Relaxed structures: P63/mmc Zr(10-11) on C2/c Ba2ZnO3(001)

5 cells of Zr(10-11) on 3 of Ba2ZnO3(001), with [11-2-3] along [1-10]; the film is strained by +4.9% and −0.8% in the plane and −2.0% along its normal. The learned potential PET-MAD placed the film on the substrate, for up to three pairs of terminations. DFT then relaxed up to 6 Å on each side of the interface, with the rest of the substrate held and the rest of the film rigid, and the same atoms of each slab alone.

The interface (Ba36O54Zn18Zr50), relaxed in r2SCAN+rVV10:
158
Lattice="-2.9014 5.6641 0 -14.507 -5.6641 0 0 0 43.2" pbc="T T F"
O -13.802 -1.309 6.78
O -7.999 -1.309 6.78
O -5.098 4.355 6.78
Ba -11.329 -1.384 7.095
Ba -5.526 -1.385 7.095
Ba -2.625 4.28 7.095
O -11.592 -3.717 7.944
O -8.69 1.947 7.944
O -2.887 1.947 7.944
Zn -14.156 0.021 8.113
Zn -8.353 0.021 8.113
Zn -2.55 0.021 8.113
Ba -14.178 -3.342 8.155
Ba -11.277 2.322 8.155
Ba -5.474 2.322 8.155
O -12.501 -0.049 9.239
O -6.698 -0.049 9.239
O -0.895 -0.049 9.239
O -15.445 -1.092 9.273
O -9.642 -1.092 9.273
O -3.84 -1.092 9.273
Zn -16.705 -0.015 10.358
Zn -10.902 -0.015 10.358
Zn -5.099 -0.015 10.358
Ba -10.921 -3.358 10.543
Ba -8.02 2.306 10.543
Ba -2.217 2.306 10.543
O -13.552 -3.746 10.755
O -10.65 1.919 10.755
O -4.847 1.919 10.755
Ba -13.816 -1.185 11.465
Ba -8.013 -1.185 11.465
Ba -5.111 4.479 11.465
O -11.068 -1.118 12
O -5.266 -1.118 12
O -2.364 4.546 12
O -13.661 1.118 12.861
O -7.858 1.118 12.861
O -2.055 1.118 12.861
Ba -13.807 -4.487 13.374
Ba -10.905 1.177 13.374
Ba -5.103 1.177 13.374
O -14.105 -1.939 14.097
O -8.303 -1.939 14.097
O -5.401 3.725 14.097
Ba -10.902 -2.325 14.344
Ba -8.001 3.339 14.344
Ba -2.198 3.339 14.344
Zn -13.814 -0.023 14.477
Zn -8.011 -0.023 14.477
Zn -2.209 -0.023 14.477
O -12.175 -4.587 15.564
O -12.175 -0.033 15.564
O -6.372 -0.033 15.564
O -0.569 -0.033 15.564
O -9.273 1.077 15.564
O -3.471 1.077 15.564
Zn -16.338 -0.023 16.651
Zn -10.535 -0.023 16.651
Zn -4.733 -0.023 16.651
Ba -13.448 -2.325 16.784
Ba -7.645 -2.325 16.784
Ba -4.743 3.339 16.784
O -16.047 -1.939 17.031
O -10.244 -1.939 17.031
O -7.343 3.725 17.031
Ba -13.444 1.177 17.754
Ba -7.642 1.177 17.754
Ba -1.839 1.177 17.754
O -13.59 -4.546 18.266
O -10.689 1.118 18.266
O -4.886 1.118 18.266
O -13.281 -1.118 19.128
O -7.478 -1.118 19.128
O -4.577 4.546 19.128
Ba -16.297 -1.159 19.713
Ba -10.584 -1.202 19.651
Ba -4.751 -1.181 19.662
O -2.14 1.962 20.305
O -10.746 -3.763 20.372
O -7.997 1.92 20.427
Ba -4.707 2.344 20.504
Ba -10.585 2.311 20.561
Ba -13.428 -3.483 20.662
Zn -1.863 0.041 20.719
Zn -13.432 -0.026 20.78
Zn -7.674 0.01 20.765
O -14.565 -1.254 21.782
O -3.171 -1.062 21.813
O -0.311 0.069 21.846
O -8.963 -1.052 21.878
O -6.058 -0.021 21.884
O -11.729 0.236 21.958
Zn -4.352 0.138 22.923
Ba -1.391 2.399 22.937
O -4.024 2.025 23.008
Ba -7.084 2.318 23.049
Ba -10.359 -3.342 23.075
Zn -10.117 0.095 23.083
O -12.861 -3.444 23.2
Ba -4.27 4.411 23.72
Ba -13.082 -1.055 23.864
O -9.48 1.771 23.929
Ba -7.303 -1.232 23.951
O -4.583 -1.157 24.393
O -10.306 -1.25 24.533
Zn -13.294 -4.509 24.744
O -16.12 -2.366 25.656
Zr -9.427 1.747 26.073
Zr -4.429 -0.847 26.364
Zr -10.116 -1.552 26.523
Zr -2.113 1.541 26.66
Zr -14.306 -2.009 26.758
Zr -2.664 4.901 26.825
Zr -12.167 0.85 27.003
Zr -5.252 2.27 27.054
Zr -12.105 -4.351 27.199
Zr -7.299 0.045 27.227
Zr -2.322 -0.664 28.857
Zr -9.876 0.421 28.94
Zr -7.621 2.771 28.882
Zr -14.577 -4.067 28.967
Zr -12.29 -1.685 28.958
Zr -7.834 -2.188 29.126
Zr -15.316 -0.892 29.367
Zr -5.388 0.296 29.399
Zr -3.1 2.534 29.363
Zr -13.01 1.499 29.564
Zr -12.454 -3.975 31.355
Zr -10.133 -1.71 31.355
Zr -7.811 0.556 31.355
Zr -5.49 2.822 31.355
Zr -3.169 5.087 31.355
Zr -15.502 -3.032 31.765
Zr -5.637 -1.9 31.765
Zr -13.181 -0.767 31.765
Zr -3.316 0.366 31.765
Zr -10.86 1.499 31.765
Zr -10.331 -3.867 33.745
Zr -8.01 -1.602 33.745
Zr -15.554 -0.469 33.745
Zr -5.689 0.664 33.745
Zr -3.368 2.929 33.745
Zr -13.445 -3.048 34.223
Zr -11.124 -0.782 34.223
Zr -1.259 0.351 34.223
Zr -8.803 1.483 34.223
Zr -6.481 3.749 34.223
Zr -15.89 -2.58 36.045
Zr -6.026 -1.447 36.045
Zr -13.569 -0.314 36.045
Zr -3.704 0.818 36.045
Zr -11.248 1.951 36.045
Zr -13.745 -5.191 36.444
Zr -11.424 -2.925 36.444
Zr -9.103 -0.66 36.444
Zr -6.782 1.606 36.444
Zr -4.46 3.872 36.444

The strained slab of P63/mmc Zr(10-11) alone (Zr50), relaxed in r2SCAN+rVV10:
50
Lattice="-2.9014 5.6641 0 -14.507 -5.6641 0 0 0 23.04" pbc="T T F"
Zr -14.327 -1.876 6.631
Zr -4.465 -0.739 6.632
Zr -12.004 0.389 6.63
Zr -2.143 1.523 6.631
Zr -9.688 2.659 6.631
Zr -12.175 -4.431 7.021
Zr -9.854 -2.165 7.019
Zr -7.536 0.101 7.012
Zr -5.214 2.368 7.018
Zr -2.891 4.629 7.017
Zr -14.598 -3.996 8.874
Zr -12.275 -1.732 8.873
Zr -2.409 -0.599 8.874
Zr -9.952 0.533 8.874
Zr -7.634 2.801 8.874
Zr -7.814 -1.976 9.316
Zr -15.36 -0.843 9.315
Zr -5.495 0.291 9.315
Zr -13.036 1.422 9.315
Zr -3.172 2.554 9.315
Zr -12.488 -3.987 11.316
Zr -10.167 -1.721 11.316
Zr -7.846 0.544 11.316
Zr -5.525 2.81 11.316
Zr -3.204 5.076 11.316
Zr -15.537 -3.044 11.726
Zr -5.672 -1.911 11.726
Zr -13.215 -0.778 11.726
Zr -3.351 0.355 11.726
Zr -10.894 1.487 11.726
Zr -10.366 -3.879 13.705
Zr -8.044 -1.613 13.705
Zr -15.588 -0.48 13.705
Zr -5.723 0.652 13.705
Zr -3.402 2.918 13.705
Zr -13.479 -3.059 14.184
Zr -11.158 -0.794 14.184
Zr -1.293 0.339 14.184
Zr -8.837 1.472 14.184
Zr -6.516 3.737 14.184
Zr -15.925 -2.591 16.006
Zr -6.06 -1.459 16.006
Zr -13.604 -0.326 16.006
Zr -3.739 0.807 16.006
Zr -11.283 1.94 16.006
Zr -13.78 -5.202 16.404
Zr -11.458 -2.937 16.404
Zr -9.137 -0.671 16.404
Zr -6.816 1.594 16.404
Zr -4.495 3.86 16.404
